Relaxed surfaces of Ru2O5 (C2/c)

Miller indices refer to the conventional cell with roughly a = 12.3 Å, b = 4.8 Å, c = 5.3 Å, beta = 101.9°. A slab's termination, or an adsorbate's site, needn't be the most stable one. Unless it was free, the lattice is the bulk crystal's, which may come from another functional.

A (100) slab (20 O and 8 Ru atoms), relaxed in RPBE:
28
Lattice="4.7768 0 0 0 5.3667 0 0 0 26.5418" pbc="T T F"
O 2.689 4.082 7.28
O 4.552 2.28 8.402
O 0.28 4.924 8.397
Ru 3.526 3.822 8.751
Ru 1.049 1.101 9.066
O 2.699 0.124 9.633
O 2.057 2.813 9.667
O 0.318 1.243 10.84
O 4.42 3.93 10.82
Ru 3.536 0.173 11.565
Ru 1.252 2.925 11.566
O 2.637 1.755 12.012
O 2.082 4.481 12.099
O 4.362 0.034 13.268
O 0.415 2.74 13.274
O 2.695 3.66 14.443
O 2.14 1.019 14.53
Ru 1.241 2.601 14.976
Ru 3.525 5.216 14.976
O 4.459 1.532 15.702
O 0.357 4.211 15.722
O 2.078 2.65 16.909
O 2.72 5.328 16.875
Ru 3.727 1.674 17.476
Ru 1.251 4.319 17.791
O 0.225 0.494 18.139
O 4.497 3.217 18.145
O 2.088 4.06 19.262

A (100) slab with S added as an adsorbate (40 O, 16 Ru and 1 S atoms), relaxed in RPBE with the first 30 atoms held:
57
Lattice="4.7768 5.3667 0 -4.7768 5.3667 0 0 0 26.5418" pbc="T T F"
O -2.088 4.082 6.03
O 2.689 4.082 6.03
O 0.28 4.924 7.147
O 0.28 10.291 7.147
O -0.225 2.28 7.152
O -0.225 7.647 7.152
Ru -1.251 3.822 7.501
Ru -1.251 9.189 7.501
Ru -3.727 6.467 7.816
Ru 1.049 6.467 7.816
O 2.057 2.813 8.417
O -2.078 5.491 8.383
O 2.699 5.491 8.383
O 2.057 8.18 8.417
O 0.318 1.243 9.59
O -0.357 3.93 9.57
O 0.318 6.609 9.59
O -0.357 9.297 9.57
Ru 1.252 2.925 10.316
Ru -1.241 5.54 10.315
Ru 3.536 5.54 10.315
Ru 1.252 8.292 10.316
O -2.695 4.481 10.849
O 2.082 4.481 10.849
O -2.14 7.122 10.762
O 2.637 7.122 10.762
O 0.415 2.74 12.024
O -0.415 5.401 12.018
O 4.362 5.401 12.018
O 0.415 8.107 12.024
O 2.689 3.653 13.217
O -2.672 6.359 13.23
O -2.122 3.676 13.262
O 2.127 6.364 13.255
Ru 1.248 2.563 13.717
Ru -1.24 5.244 13.701
Ru 3.527 5.207 13.747
Ru 1.229 7.929 13.742
O -0.345 6.895 14.437
O -0.331 1.537 14.454
O 0.338 4.232 14.483
O 0.333 9.538 14.583
O 2.036 2.64 15.621
O -2.066 5.346 15.633
O 2.706 5.316 15.614
O 2.044 8.001 15.664
Ru -1.083 1.687 16.224
Ru 1.132 4.327 16.314
Ru -1.163 6.964 16.325
Ru -3.487 4.405 16.484
O 0.242 0.523 16.866
O -0.277 3.196 16.915
O 0.185 5.844 16.896
O -0.366 8.613 17.207
O -2.676 3.98 17.938
O 2.112 3.955 18.16
S -1.515 8.305 18.311

A (100) slab with S added as an adsorbate (40 O, 16 Ru and 1 S atoms), relaxed in RPBE with the first 30 atoms held:
57
Lattice="4.7768 5.3667 0 -4.7768 5.3667 0 0 0 26.5418" pbc="T T F"
O -2.088 4.082 6.03
O 2.689 4.082 6.03
O 0.28 4.924 7.147
O 0.28 10.291 7.147
O -0.225 2.28 7.152
O -0.225 7.647 7.152
Ru -1.251 3.822 7.501
Ru -1.251 9.189 7.501
Ru -3.727 6.467 7.816
Ru 1.049 6.467 7.816
O 2.057 2.813 8.417
O -2.078 5.491 8.383
O 2.699 5.491 8.383
O 2.057 8.18 8.417
O 0.318 1.243 9.59
O -0.357 3.93 9.57
O 0.318 6.609 9.59
O -0.357 9.297 9.57
Ru 1.252 2.925 10.316
Ru -1.241 5.54 10.315
Ru 3.536 5.54 10.315
Ru 1.252 8.292 10.316
O -2.695 4.481 10.849
O 2.082 4.481 10.849
O -2.14 7.122 10.762
O 2.637 7.122 10.762
O 0.415 2.74 12.024
O -0.415 5.401 12.018
O 4.362 5.401 12.018
O 0.415 8.107 12.024
O -2.098 3.648 13.243
O 2.663 3.659 13.222
O -2.657 6.374 13.243
O 2.11 6.353 13.228
Ru 1.225 2.576 13.726
Ru -1.26 5.213 13.737
Ru 3.523 5.223 13.681
Ru 1.237 7.919 13.743
O -0.361 1.522 14.49
O 0.319 9.566 14.523
O 0.316 4.223 14.575
O -0.288 6.833 14.568
O 2.768 5.295 15.584
O -2.105 5.366 15.594
O 2.079 2.642 15.654
O 2.051 7.995 15.668
Ru -1.193 1.557 16.251
Ru -3.649 4.365 16.329
Ru -1.157 7.09 16.27
Ru 1.334 4.297 16.411
O 0.154 0.534 16.994
O -0.197 8.531 16.954
O -0.387 3.324 17.142
O -0.16 5.691 17.511
O 2.053 4.035 17.972
S -0.894 4.412 18.244
O -2.401 4.47 18.161
